Relaxed surfaces of Ba2PdH4 (I4/mmm)

Miller indices refer to the conventional cell with roughly a = 4.1 Å, c = 14.4 Å. A slab's termination, or an adsorbate's site, needn't be the most stable one. Unless it was free, the lattice is the bulk crystal's, which may come from another functional.

A (103) slab (8 Ba, 16 H and 4 Pd atoms), relaxed in r2SCAN+rVV10:
28
Lattice="4.059 0 0 -2.0295 9.5721 0 0 0 27.3203" pbc="T T F"
H 0 7.104 7.887
H 2.029 0.587 8.208
Ba 0 4.605 8.796
Ba 2.029 8.494 8.977
Pd 2.029 1.896 9.235
H 2.029 5.927 9.608
H 2.029 3.27 10.191
H 0 7.566 10.808
H 0 4.707 11.292
Ba 0 2.115 11.877
Pd 0 8.775 11.964
Ba 2.029 5.95 12.277
H 2.029 3.432 12.882
H 2.029 0.387 13.146
H 0 5.094 14.175
H 0 2.048 14.439
Ba 2.029 9.102 15.043
Ba 2.029 3.365 15.443
Pd 0 6.277 15.356
H 2.029 0.774 16.028
H 0 7.487 16.512
H 0 2.21 17.13
H 2.029 9.125 17.712
Pd 0 3.584 18.086
Ba 2.029 6.558 18.343
Ba 2.029 0.875 18.524
H 0 4.893 19.112
H 0 7.949 19.433

A (102) slab (12 Ba, 24 H and 6 Pd atoms), relaxed in r2SCAN+rVV10:
42
Lattice="4.059 0 0 0 16.856 0 0 0 26.3015" pbc="T T F"
H 0 11.337 7.948
Ba 2.029 14.882 7.989
H 0 16.417 8.103
H 0 8.323 8.405
Pd 0 12.66 8.951
Ba 2.029 9.882 9.187
Ba 0 6.025 9.804
H 0 14.082 9.834
H 2.029 2.181 9.891
H 2.029 15.908 10.238
H 2.029 7.534 10.299
Ba 0 0.625 10.827
Pd 2.029 3.594 10.775
H 0 9.597 11.182
H 2.029 5.072 11.552
Ba 2.029 13.575 11.667
H 0 6.728 12.181
H 0 15.186 12.185
Pd 0 10.887 12.253
Ba 2.029 8.195 12.894
H 2.029 0.408 12.961
H 0 12.169 13.34
Ba 0 4.383 13.407
Pd 2.029 1.691 14.048
H 2.029 5.849 14.121
H 2.029 14.247 14.116
Ba 0 15.859 14.634
H 0 7.506 14.749
H 2.029 2.981 15.12
Pd 0 8.984 15.527
Ba 2.029 11.953 15.474
H 0 5.043 16.003
H 0 13.525 16.063
H 0 10.397 16.411
Ba 2.029 6.552 16.498
H 2.029 15.351 16.467
Ba 0 2.696 17.115
Pd 2.029 16.773 17.35
H 2.029 4.254 17.897
H 2.029 13.017 18.198
Ba 0 14.551 18.312
H 2.029 1.241 18.353

A (101) slab (8 Ba, 16 H and 4 Pd atoms), relaxed in r2SCAN+rVV10:
28
Lattice="4.059 0 0 -2.0295 7.6599 0 0 0 30.349" pbc="T T F"
H 0 1.852 7.793
Ba 2.029 0.319 8.09
H 2.029 4.695 8.864
Pd 2.029 6.179 9.603
H 2.029 1.846 10.025
H 0 0.106 10.146
Ba 0 3.445 10.253
Ba 2.029 0.066 12.011
H 0 1.71 12.209
H 2.029 3.74 12.284
Pd 2.029 5.241 13.02
H 2.029 6.708 13.841
H 2.029 1.347 14.241
Ba 0 2.984 14.432
Ba 0 6.958 15.917
H 0 0.936 16.108
H 2.029 3.235 16.508
Pd 2.029 4.702 17.329
H 2.029 0.573 18.14
H 2.029 6.202 18.065
Ba 0 2.217 18.338
Ba 0 6.498 20.096
H 2.029 2.177 20.203
H 0 0.437 20.325
Pd 2.029 3.763 20.746
H 2.029 5.248 21.485
Ba 0 1.964 22.259
H 2.029 0.43 22.556

A (112) slab (8 Ba, 16 H and 4 Pd atoms), relaxed in r2SCAN+rVV10:
28
Lattice="5.7403 0 0 0 7.9242 0 0 0 25.3387" pbc="T T F"
Ba 0 5.085 8.105
H 2.87 5.327 8.095
H 1.308 3.062 8.541
H 4.432 3.062 8.541
Pd 2.87 6.814 8.841
H 2.87 0.447 9.447
Ba 0 1.038 9.378
Ba 2.87 3.795 10.465
H 0 4.25 10.687
H 1.412 1.856 11.326
H 4.328 1.856 11.326
Pd 0 5.822 11.267
H 0 7.368 11.886
Ba 2.87 7.749 12.102
Ba 0 2.902 13.237
H 2.87 3.283 13.453
H 1.458 0.871 14.013
H 4.282 0.871 14.013
Pd 2.87 4.829 14.072
H 2.87 6.401 14.651
Ba 0 6.855 14.873
H 0 2.279 15.892
Ba 2.87 1.688 15.961
Pd 0 3.836 16.498
H 1.562 7.589 16.797
H 4.178 7.589 16.797
H 0 5.324 17.243
Ba 2.87 5.565 17.234
